Crystal record: Sc3VFe4 (R-3m)

This crystal was derived from Sc3VRu4 (R-3m; itself a constructed crystal) by replacing Ru by Fe.

Method
The geometry is from r2SCAN (VASP, 500 eV cutoff) under symmetry constraints. Values from PBEsol (GPAW) follow a separate relaxation.

Computing times, on virtual CPUs of a shared Intel Xeon server
Method | k-points | One run
r2SCAN (VASP) | 10×10×10 | not given
PBEsol (GPAW) | 10×10×10 | 12 min on 8 CPUs
PBEsol+DMFT (w2dynamics) | 10×10×10 | not given
One run is the wall time to compute the 8-atom cell from scratch, at fixed geometry with those k-points, plus any analysis of its bands, orbitals and charges, which differs between methods. DMFT's k-points and times are for primitive cells, which can have fewer atoms, and one run covers its bands and all the iterations of its loop.

r2SCAN tends to overstate a metal's moments. The density of states is a broadened average over interpolated bands, and can be 20% or more from the value at the Fermi level itself. Bulk Sc3VFe4 was computed with parallel spins. At its relaxed geometry under PBEsol, one antiparallel start ends within 15 meV per magnetic atom, so the true order is left open. That test may not hold for r2SCAN, which finds much larger moments.

Structure
The crystal is trigonal (R-3m). Its primitive cell in POSCAR format:
Sc3VFe4
1.0
2.2581 -3.9111 0
2.2581 3.9111 0
-2.2581 1.3037 7.1473
Sc V Fe
3 1 4
Direct
0 0 0
0.5038 0.2519 0.7557
0.4962 0.7481 0.2443
0 0.5 0.5
0.2562 0.1281 0.3842
0.7438 0.8719 0.6158
0.7741 0.3871 0.1612
0.2259 0.6129 0.8388

Stability
In r2SCAN it is unstable against its elements.

Properties
Property | Method and value
Formation energy (eV/atom) | PBEsol gives −0.115
Spin moment per atom (μB) | PBEsol gives 0.10
Volume per atom (Å³) | PBEsol gives 13.60
Density of states at E_F (states/eV per atom) | PBEsol gives 0.88

The machine-learned potential SevenNet-0 has no result, as it relaxes the crystal to another structure. Dynamical mean-field theory (PBEsol+DMFT in w2dynamics; U = 6.6 eV and J = 0.82 eV on Fe d; U = 4.9 eV and J = 0.64 eV on V d) describes the paramagnet at 600 K. Such results depend on U and J. The paramagnet is a Fermi liquid. It has a mass enhancement of 1.8 and unscreened d moments of up to 0.9 μB.